Relaxed structures: amorphous Si40Al31Hf29 oxynitride with 39% N

A learned potential made each cell by melting and quenching, and DFT then relaxed it at 0 K.

A cell of the glass, with its volume free (Al12Hf12N24O38Si16), relaxed in r2SCAN+rVV10:
102
Lattice="10.6965 0 0 0 10.6965 0 0 0 10.6965" pbc="T T T"
Si 6.224 4.989 0.003
N 10.446 4.775 0.085
N 0.492 9.995 0.202
Si 8.829 4.07 0.326
Hf 1.487 3.416 0.445
Hf 4.498 2.45 0.553
Al 2.313 9.785 0.551
N 7.764 5.372 0.665
O 6.19 10.557 0.728
O 1.996 5.757 0.841
N 3.614 8.408 0.777
O 7.995 8.525 0.785
O 9.011 0.526 0.93
O 4.924 5.42 0.874
O 10.182 7.357 0.856
O 2.594 1.705 0.98
Si 0.396 6.038 1.051
Al 3.608 6.571 1.137
Al 8.435 6.896 1.43
O 8.919 3.09 1.616
Si 7.001 9.474 1.615
Hf 10.013 9.427 1.694
O 2.48 10.27 2.251
O 0.989 2.964 2.351
Al 1.699 1.175 2.549
O 4.866 2.645 2.51
O 0.118 5.691 2.639
O 6.05 8.713 2.675
O 8.013 10.175 2.735
Hf 8.904 1.476 2.765
O 3.648 6.891 2.883
Hf 3.986 9.1 2.926
N 10.676 0.463 3.049
O 8.711 7.24 3.101
O 0.34 8.509 3.289
N 4.96 0.151 3.678
Si 4.446 1.737 3.8
O 2.794 1.753 3.861
Hf 0.345 4.067 3.884
Al 10.246 7.035 3.968
O 7.22 1.537 4.083
O 5.705 6.05 4.337
Si 4.175 6.702 4.427
Hf 6.697 10.125 4.359
N 9.372 3.071 4.525
Hf 0.11 9.93 4.777
N 4.268 8.339 4.874
O 0.388 5.777 5.036
Al 7.639 2.797 5.208
O 3.227 5.679 5.193
O 8.798 10.33 5.233
N 1.991 10.21 5.322
O 1.597 3.522 5.366
N 4.748 2.18 5.522
O 8.109 6.342 5.635
O 10.053 8.001 5.617
Si 6.547 5.957 5.7
O 0.26 1.222 5.916
Hf 2.347 1.426 5.94
O 6.613 4.199 5.877
Si 9.939 2.442 6.044
Al 1.783 5.226 6.013
Al 3.148 9.09 6.106
N 6.418 10.272 6.439
O 8.455 1.928 6.596
Si 9.008 7.292 6.637
Si 5.333 0.869 6.695
Si 5.284 3.402 6.679
N 5.816 6.85 6.937
O 2.258 7.758 6.882
O 10.324 3.556 7.093
N 3.904 10.684 7.072
Hf 8.48 10.581 7.198
O 8.082 8.475 7.31
Al 6.272 8.59 7.437
N 4.404 4.517 7.53
N 6.047 2.229 7.641
O 9.514 6.327 7.82
N 1.655 5.205 7.937
N 2.673 2.048 7.974
Si 4.977 6.012 8.173
Si 2.151 6.889 8.258
N 10.163 10.385 8.312
Al 2.939 3.805 8.396
Si 3.331 0.601 8.584
Hf 10.283 4.731 8.59
N 3.72 6.878 8.945
Si 7.092 2.481 9.112
N 5.697 9.141 9.082
N 7.521 0.764 9.192
O 1.028 7.626 9.169
Al 0.785 9.381 9.16
O 6.163 5.749 9.263
N 8.659 3.255 9.449
N 2.659 9.939 9.365
O 4.694 0.917 9.73
Al 4.051 8.547 9.685
O 0.517 2.385 9.849
Si 6.133 10.597 9.765
Hf 9.767 0.999 9.876
O 3.244 3.696 10.176
N 6.148 3.264 10.344

A cell of the glass, with its volume free (Al12Hf11N24O36Si16), relaxed in r2SCAN+rVV10:
99
Lattice="10.4645 0 0 0 10.4645 0 0 0 10.4645" pbc="T T T"
O 1.808 1.605 0.015
N 2.446 5.889 0.093
Hf 5.231 9.401 0.084
O 5.691 7.45 0.164
Si 8.459 4.056 0.317
O 8.323 8.711 0.434
O 3.71 0.179 0.728
N 5.135 5.055 0.704
O 6.425 0.49 0.758
O 0.101 10.306 0.848
N 8.162 5.461 1.144
Al 6.541 6.242 1.235
N 8.893 2.677 1.278
O 0.828 4.216 1.258
N 1.644 8.279 1.489
Hf 9.934 8.429 1.562
Hf 1.991 0.017 1.66
O 3.183 3.434 1.919
Si 4.251 4.682 2.14
O 5.407 9.104 2.147
Si 1.616 3.348 2.393
Al 6.379 0.234 2.538
O 1.298 1.735 2.549
O 10.341 6.603 2.623
Al 1.729 6.86 2.742
N 3.458 6.045 2.814
Si 8.554 2.623 2.928
Al 8.606 5.858 2.987
N 6.897 6.822 3.004
O 7.329 1.581 3.235
O 9.706 9.425 3.237
N 5.314 3.973 3.284
Si 6.105 8.239 3.393
O 4.976 0.926 3.58
O 8.156 4.132 3.602
O 2.262 10.092 3.696
O 9.675 2.061 3.904
Si 4.929 2.535 4.041
N 1.319 3.952 3.971
N 7.033 9.537 3.98
O 4.626 8.044 4.328
Si 3.655 6.574 4.409
Hf 0.216 0.463 4.473
Al 6.619 4.335 4.593
N 1.989 6.977 4.677
O 3.537 2.434 4.837
Hf 3.855 9.904 4.945
N 9.202 6.41 5.024
Hf 8.748 8.61 5.06
O 6.096 2.665 5.223
Si 2.061 2.981 5.178
Hf 0.563 5.419 5.285
Hf 7.01 0.807 5.363
O 0.242 9.117 5.548
O 4.342 5.723 5.558
N 8.932 0.307 5.82
N 1.425 1.527 5.83
Al 1.515 8.112 6.06
N 6.937 5.166 6.182
O 5.475 10.176 6.229
O 2.16 4.159 6.335
O 7.416 8.264 6.406
Si 8.516 5.612 6.47
N 3.015 9.031 6.556
N 9.799 4.424 6.69
Al 5.408 5.757 6.942
O 0.706 7.029 7.226
Al 6.088 8.811 7.347
O 7.286 1.633 7.378
Al 9.006 1.068 7.498
Si 1.474 1.397 7.507
O 5.211 7.313 7.818
Al 2.955 3.973 7.893
O 8.693 6.378 7.945
N 0.035 2.083 8.125
O 2.816 2.201 8.112
Si 10.346 3.801 8.141
Si 2.947 9.427 8.195
O 1.588 10.394 8.231
N 4.544 4.757 8.358
Si 10.002 7.219 8.406
O 9.458 8.757 8.497
O 1.417 4.428 8.714
O 4.151 10.412 8.764
N 6.662 9.603 8.93
Hf 6.749 1.345 9.298
N 8.754 0.64 9.368
N 2.957 8.235 9.409
Si 8.305 9.441 9.452
Hf 4.223 6.434 9.622
Al 3.4 1.344 9.74
N 9.811 4.131 9.72
O 4.901 2.272 9.764
O 7.19 3.461 9.784
Al 5.459 3.909 9.802
N 0.22 6.841 9.951
Si 0.87 5.09 10.268
Hf 10.236 1.673 10.433
Si 1.81 7.471 10.428

A cell of the glass, with its volume free (Al13Hf11N23O37Si15), relaxed in r2SCAN+rVV10:
99
Lattice="10.3916 0 0 0 10.3916 0 0 0 10.3916" pbc="T T T"
Al 5.234 5.522 0.017
O 2.138 4.25 0.093
N 9.401 9.111 0.144
N 1.6 1.486 0.37
N 8.863 6.326 0.393
O 4.813 7.088 0.556
O 6.975 2.382 0.725
Hf 2.572 7.773 1.022
O 4.461 1.861 1.081
Si 8.57 2.632 1.108
Si 9.422 4.855 1.119
Si 9.54 7.723 1.125
Al 5.401 8.614 1.056
O 9.306 1.245 1.296
Hf 0.373 10.337 1.302
O 5.58 4.618 1.472
Si 1.971 4.646 1.677
O 6.972 8.775 1.694
N 0.664 8.109 1.841
Al 2.764 1.709 1.934
O 3.975 9.098 1.915
N 0.424 5.167 1.998
N 3.013 5.907 2.335
Hf 5.747 2.577 2.449
N 8.667 3.792 2.42
O 2.128 3.268 2.537
O 1.918 0.231 2.661
O 8.853 7.497 2.774
Al 4.852 5.431 2.94
O 6.946 1.032 2.994
Si 7.262 7.864 2.975
O 4.002 1.301 3.442
N 5.961 6.905 3.386
Al 3.363 9.824 3.429
O 9.489 10.218 3.365
O 4.866 3.825 3.725
O 2.364 8.232 3.714
Hf 10.329 4.047 3.783
Si 7.873 0.134 3.88
Si 2.516 6.584 3.888
Hf 0.248 8.164 4.07
O 7.331 8.99 4.224
N 0.276 2.175 4.64
N 1.03 6.221 4.613
Si 10.078 0.625 4.836
N 3.917 6.321 4.823
Si 5.215 7.492 4.826
O 4.509 9.075 4.768
Al 4.132 2.477 4.885
O 5.844 2.107 5.351
N 0.694 9.819 5.415
N 8.393 0.538 5.469
N 2.775 3.738 5.473
O 9.538 4.615 5.604
O 9.403 7.576 5.678
Si 3.572 5.108 6.062
N 3.425 1.276 6.233
N 6.311 7.385 6.155
Hf 1.57 2.282 6.318
Hf 7.975 8.752 6.385
Al 4.178 9.989 6.357
N 5.141 4.958 6.724
Hf 6.879 1.437 6.778
Hf 0.487 6.188 6.761
Si 9.01 4.09 7.057
N 5.909 10.036 7.071
O 7.549 3.477 7.268
N 2.638 5.901 7.255
O 2.924 9.128 7.26
Al 0.883 9.623 7.253
Si 5.635 6.42 7.355
O 10.098 2.939 7.46
O 0.906 7.855 7.724
O 9.402 9.659 7.716
O 8.996 5.589 7.777
Al 3.812 2.008 7.906
Al 5.95 4.031 8.021
Al 2.758 7.577 8.073
N 1.221 0.875 8.175
O 2.537 3.233 8.197
O 4.717 7.475 8.231
N 5.551 2.341 8.319
Al 5.857 8.859 8.461
O 0.86 4.95 8.568
N 7.59 8.155 8.557
O 6.528 5.637 8.849
Si 2.551 5.029 8.908
Al 8.179 6.462 9.092
Si 8.555 9.525 9.143
O 7.631 0.507 9.152
O 3.748 0.779 9.166
O 4.226 4.77 9.243
Hf 0.69 2.915 9.338
Si 2.186 0.466 9.518
O 2.482 6.712 9.681
Hf 5.762 1.181 9.947
O 5.475 9.558 10.006
O 2.039 9.36 10.188
N 9.371 3.59 10.323

A cell of the glass, with its volume free (Al12Hf12N24O38Si16), relaxed in r2SCAN+rVV10:
102
Lattice="10.7631 0 0 0 10.7631 0 0 0 10.7631" pbc="T T T"
O 8.696 9.464 0.034
Hf 7.113 5.804 0.16
O 3.755 8.865 0.454
O 9.192 5.414 0.639
Si 2.419 5.578 0.608
O 0.865 9.764 0.647
N 1.208 6.876 0.661
O 1.846 1.679 0.862
Hf 5.658 3.242 0.976
N 3.792 6.511 1.037
O 6.142 10.174 1.086
O 9.275 0.992 1.49
Si 9.036 2.547 1.521
O 1.776 4.328 1.453
Hf 2.093 8.5 1.722
Hf 9.873 9.912 1.722
N 7.505 3.066 1.946
N 3.53 0.092 2.112
N 6.118 5.264 2.054
Si 2.8 1.615 2.198
O 4.16 2.755 2.376
O 10.258 3.205 2.381
Hf 10.033 6.125 2.375
N 9.22 7.993 2.429
Al 4.719 6.378 2.619
Si 1.061 3.63 2.721
Hf 5.236 10.05 2.829
Si 7.23 4.41 3.019
O 0.688 9.675 3.102
O 5.175 8.004 3.236
N 1.904 2.35 3.485
N 8.606 5.192 3.537
N 1.618 7.471 3.62
O 8.802 10.293 3.58
N 0.649 4.965 3.713
N 3.543 5.398 3.653
O 6.476 0.494 3.772
Al 4.259 3.782 3.9
Si 8.786 8.594 3.935
Si 2.038 5.914 4.234
O 6.124 3.794 4.297
Si 7.91 0.638 4.523
Si 0.72 8.697 4.46
O 7.347 8.286 4.655
O 4.291 9.663 4.826
N 8.293 2.31 4.915
Hf 9.782 3.98 4.871
Al 5.552 8.322 5.113
N 9.935 8.38 5.171
Al 2.053 2.313 5.37
O 3.753 3.171 5.495
Si 6.844 2.907 5.635
O 1.68 9.438 5.555
O 0.59 3.12 5.837
O 4.897 6.835 5.815
O 1.972 5.838 5.889
Si 3.125 10.079 5.904
O 8.069 10.588 5.935
N 3.028 0.952 6.244
N 5.921 1.61 6.243
N 9.738 5.234 6.384
Si 4.319 2.014 6.589
Hf 8.248 8.446 6.653
Al 5.807 5.706 6.833
N 6.101 9.05 6.819
N 6.843 4.086 6.935
O 7.323 6.653 7.138
Hf 3.212 6.932 7.201
O 3.531 9.114 7.205
Hf 0.704 4.715 7.445
Al 8.3 5.181 7.4
Hf 6.863 0.162 7.592
O 4.296 5.243 7.631
O 2.146 3.455 7.805
O 4.602 2.656 8.132
Si 4.988 8.915 8.122
O 1.557 6.633 8.191
N 8.339 9.631 8.286
O 9.904 3.455 8.481
Al 6.321 3.171 8.612
O 7.584 1.849 8.719
Al 3.521 4.022 8.667
N 4.308 7.558 8.908
Al 9.344 1.925 9.151
O 8.321 5.283 9.178
O 10.491 8.374 9.189
N 5.625 10.087 9.196
Si 9.609 9.716 9.368
O 2.683 0.188 9.517
N 10.369 0.482 9.471
O 0.158 5.312 9.503
Al 0.655 7.023 9.668
Si 9.588 4.504 9.904
N 6.021 4.325 10.033
O 2.918 4.799 10.059
Al 1.226 0.492 10.386
Al 6.905 9.311 10.51
Hf 4.237 0.081 10.636
O 5.166 1.804 10.592
Si 4.552 7.519 10.596
O 9.327 3.012 10.692
N 6.27 7.591 10.75

A cell of the glass, with its volume free (Al12Hf11N24O36Si16), relaxed in r2SCAN+rVV10:
99
Lattice="10.5041 0 0 0 10.5041 0 0 0 10.5041" pbc="T T T"
Si 1.998 0.784 0.098
Hf 3.301 8.33 0.073
O 5.272 9.18 0.076
O 3.726 0.624 0.193
O 4.267 3.571 0.645
O 6.365 4.921 0.58
N 10.169 8.828 0.859
Hf 6.194 2.907 0.974
Hf 9.776 2.851 1.056
N 4.273 6.605 1.062
Al 9.276 10.435 1.326
N 6.989 7.695 1.435
Hf 2.67 4.247 1.639
O 1.895 0.789 1.77
Al 6.033 6.164 1.799
O 8 3.404 1.941
N 2.326 8.366 1.873
Si 0.637 8.068 2.051
O 7.743 10.189 2.174
O 0.586 6.43 2.294
Hf 3.933 0.72 2.363
N 9.898 1.191 2.547
N 0.704 3.672 2.473
Al 3.307 7.016 2.621
Si 6.881 8.916 2.61
N 5.602 1.868 2.691
O 5.305 9.526 2.838
O 3.076 2.636 3.003
N 3.38 5.25 3.256
Hf 1.112 1.882 3.447
Al 7.719 4.282 3.415
Al 0.178 5.169 3.442
O 10.49 8.656 3.456
N 6.415 5.573 3.558
Al 8.881 1.415 3.992
O 4.333 7.627 3.985
O 9.004 5.301 4.064
O 3.35 10.338 4.057
N 7.279 8.349 4.196
O 7.728 2.753 4.424
Si 4.536 9.247 4.444
Al 4.809 5.956 4.539
Al 3.075 3.939 4.615
Hf 5.935 2.009 4.677
O 1.084 4.976 4.94
Si 0.488 8.386 4.948
O 10.249 1.822 5.029
O 1.807 7.448 4.986
O 8.476 0.122 5.172
O 4.833 3.54 5.241
Hf 7.722 6.606 5.179
N 5.787 10.426 5.228
O 2.204 2.511 5.312
Si 7.289 9.522 5.424
O 9.821 7.467 5.764
O 0.663 9.716 5.754
N 3.431 5.389 5.941
Si 1.907 6.042 5.86
O 4.354 8.87 6.135
Al 10.112 0.485 6.192
N 5.938 6.184 6.173
O 3.409 0.718 6.724
Al 4.917 4.647 6.729
Si 4.912 0.151 6.779
Si 2.254 1.832 6.79
N 7.415 8.632 6.889
O 5.864 1.62 7.009
O 0.825 1.244 7.311
N 1.192 6.388 7.402
Si 10.1 7.001 7.374
O 8.913 5.883 7.451
Hf 5.346 7.681 7.491
O 9.06 0.15 7.685
O 2.733 2.935 7.875
N 8.13 2.929 7.983
O 0.275 3.742 8.168
Si 8.436 9.199 8.165
O 5.169 9.909 8.208
Si 6.477 2.636 8.294
N 5.493 4.07 8.321
Al 9.086 4.421 8.437
N 9.873 8.282 8.484
Hf 9.755 1.822 8.725
N 3.734 6.996 8.722
Si 2.162 6.328 8.818
Si 1.685 3.496 9.013
O 6.278 7.068 9.283
O 7.631 9.272 9.592
N 2.398 4.881 9.713
Al 5.24 0.275 9.752
N 6.193 1.778 9.773
Hf 4.722 5.284 9.835
Si 0.425 8.718 9.842
N 1.714 9.838 9.775
O 1.409 7.337 9.9
N 1.293 2.283 10.148
O 9.349 4.162 10.156
Si 6.641 8.218 10.383
N 9.211 1.155 10.471

A cell of the glass, with its volume free (Al12Hf12N24O38Si16), relaxed in r2SCAN+rVV10:
102
Lattice="10.5675 0 0 0 10.5675 0 0 0 10.5675" pbc="T T T"
O 2.672 0.595 0.063
N 7.602 4.261 0.08
O 6.592 7.107 0.125
O 2.828 5.176 0.255
N 1.057 7.226 0.495
Si 2.245 2.114 0.632
Si 7.504 2.652 0.767
O 0.374 4.592 0.911
O 9.206 6.55 0.988
O 4.329 9.219 1.01
O 6.011 2.039 1.133
Si 1.56 5.727 1.115
Si 0.351 0.367 1.349
O 8.051 9.069 1.38
N 3.464 2.834 1.497
O 1.221 9.544 1.47
O 1.032 1.771 1.714
O 4.847 5.961 1.789
N 8.693 2.641 1.985
Al 3.848 4.59 1.978
Hf 8.976 4.748 2.077
Hf 10.098 8.296 2.136
Si 4.787 2.135 2.239
O 9.868 10.495 2.518
O 2.326 5.649 2.583
Si 4.492 9.435 2.656
O 7.24 5.133 2.818
Al 6.125 6.485 2.791
O 4.677 0.579 2.904
Si 7.44 9.033 2.913
N 5.84 8.394 3.039
O 5.057 3.496 3.17
O 7.341 0.087 3.265
Hf 9.013 1.409 3.631
N 0.534 7.524 3.625
N 8.506 7.988 3.616
Al 2.266 7.177 3.669
N 3.233 8.844 3.672
O 9.598 5.245 3.978
O 1.155 0.826 4.404
O 7.454 2.451 4.477
O 5.747 6.076 4.502
Al 9.656 7.053 4.644
Al 2.217 10.054 4.767
Hf 6.179 4.091 4.911
O 10.136 2.638 4.98
Hf 6.443 0.732 5.058
O 3.109 6.476 5.064
Hf 4.861 7.704 5.227
O 5.283 9.651 5.289
O 5.132 2.26 5.386
N 2.449 3.064 5.441
O 8.306 0.005 5.53
Si 1.051 2.035 5.504
Al 9.569 4.276 5.458
O 1.314 9.122 5.911
O 3.319 0.475 5.978
Si 3.693 2.129 6.145
N 7.88 4.569 6.286
Hf 2.508 4.993 6.312
O 4.828 4.555 6.435
N 0.447 4.876 6.402
N 9.331 7.139 6.554
O 6.535 7.711 6.579
Al 7.66 6.37 6.876
O 3.602 8.458 6.891
O 0.994 1.52 7.044
Al 4.509 10.016 6.955
Hf 7.812 9.493 7.111
N 6.247 0.288 7.151
Si 1.949 8.518 7.236
Si 10.557 6.191 7.363
O 1.462 6.985 7.421
N 3.889 2.265 7.831
Al 4.794 3.858 8.11
O 3.031 5.068 8.236
N 9.166 10.557 8.2
O 6.37 2.853 8.368
Hf 8.035 3.895 8.355
Hf 2.259 1.206 8.565
O 7.452 5.904 8.622
N 1.407 9.425 8.641
O 4.021 10.358 8.689
N 9.616 2.822 8.91
Hf 5.812 0.834 9.001
N 10.292 5.594 8.991
Si 10.297 9.649 9.101
Si 9.244 1.258 9.351
N 6.526 9.44 9.441
N 5.127 5.013 9.534
Al 0.338 3.905 9.645
Si 3.67 5.848 9.55
N 9.475 8.24 9.596
N 3.699 7.521 9.672
N 1.735 2.777 9.754
O 7.753 1.459 10.135
Si 6.608 5.555 10.064
Si 10.168 6.805 10.19
Al 5.244 8.334 10.202
N 10.33 0.345 10.331
Al 7.801 8.513 10.34
Hf 2.479 8.998 10.47
